Relaxed structures from a DFT study of I on Se's site in free-standing monolayer 2H-MoSe2

They can include metastable forms and reference structures, such as a clean host or a free molecule. Learned potentials proposed many of the starting structures, and made any amorphous part.

A slab (IMo36Se71, charge -1, net moment 2 μB), relaxed in rev-vdW-DF2:
108
Lattice="19.8217 0 0 -9.9108 17.1661 0 0 0 19" pbc="T T F"
Se 3.297 1.907 7.592
Se 6.603 1.903 7.571
Se 9.911 1.903 7.563
Se 13.219 1.904 7.571
Se 16.525 1.908 7.594
Se -1.65 4.764 7.593
Se 1.647 4.762 7.593
Se 4.946 4.763 7.573
Se 8.256 4.766 7.558
Se 11.565 4.766 7.558
Se 14.874 4.764 7.574
Se -3.299 7.628 7.572
Se -0.001 7.616 7.586
Se 3.297 7.627 7.571
Se 6.604 7.628 7.558
Se 9.911 7.629 7.555
Se 13.217 7.628 7.558
Se -4.952 10.493 7.564
Se -1.65 10.49 7.568
Se 1.649 10.49 7.567
Se 4.952 10.492 7.563
Se 8.258 10.494 7.558
Se 11.563 10.494 7.558
Se -6.606 13.357 7.572
Se -3.303 13.354 7.568
Se 0 13.352 7.568
Se 3.303 13.354 7.567
Se 6.606 13.358 7.571
Se 9.911 13.361 7.574
Se -8.263 16.218 7.594
Se -4.967 16.219 7.587
Se -1.654 16.211 7.568
Se 1.654 16.211 7.568
Se 4.967 16.219 7.586
Se 8.263 16.219 7.595
Se -0.001 1.907 7.703
Mo 8.262 2.863 9.234
Mo 11.559 2.862 9.234
Mo 6.61 5.724 9.233
Mo 9.91 5.72 9.227
Mo 13.211 5.724 9.234
Mo -1.65 8.592 9.246
Mo 1.65 8.591 9.245
Mo 4.958 8.585 9.233
Mo 8.257 8.584 9.227
Mo 11.564 8.584 9.227
Mo 14.863 8.586 9.234
Mo -3.3 11.446 9.239
Mo 0 11.444 9.24
Mo 3.3 11.446 9.238
Mo 6.606 11.44 9.233
Mo 9.911 11.44 9.234
Mo 13.215 11.44 9.234
Mo -4.948 14.302 9.247
Mo -1.652 14.305 9.241
Mo 1.652 14.305 9.24
Mo 4.947 14.303 9.246
Mo -3.298 17.16 9.246
Mo 0 17.162 9.239
Mo 3.297 17.16 9.246
Mo 3.3 0.001 9.275
Mo 16.521 0.002 9.275
Mo 1.713 2.894 9.288
Mo 4.961 2.858 9.252
Mo 14.859 2.86 9.252
Mo 18.11 2.899 9.291
Mo -3.306 5.728 9.252
Mo -0.002 5.719 9.275
Mo 3.304 5.728 9.251
Mo -8.255 14.301 9.253
Mo 8.254 14.3 9.252
Mo 9.913 17.096 9.291
Se 6.621 1.906 10.916
Se 9.911 1.908 10.906
Se 13.2 1.906 10.916
Se 4.967 4.776 10.916
Se 8.262 4.771 10.903
Se 11.559 4.771 10.903
Se 14.853 4.776 10.917
Se -3.31 7.643 10.916
Se 0 7.643 10.925
Se 3.309 7.642 10.915
Se 6.611 7.631 10.903
Se 9.91 7.629 10.898
Se 13.21 7.631 10.904
Se -4.956 10.49 10.906
Se -1.652 10.497 10.916
Se 1.652 10.497 10.915
Se 4.956 10.49 10.905
Se 8.259 10.486 10.903
Se 11.562 10.486 10.904
Se -6.599 13.339 10.916
Se -3.298 13.348 10.916
Se 3.298 13.348 10.916
Se 6.599 13.339 10.915
Se 9.91 13.337 10.917
Se 0 13.351 10.913
Se -4.944 16.206 10.926
Se -1.646 16.209 10.916
Se 1.646 16.209 10.916
Se 4.944 16.206 10.926
Se 3.347 1.909 10.954
Se 16.473 1.91 10.953
Se -1.676 4.807 10.955
Se 1.675 4.805 10.952
Se -8.238 16.173 10.955
Se 8.239 16.173 10.953
I -0.004 1.906 11.445
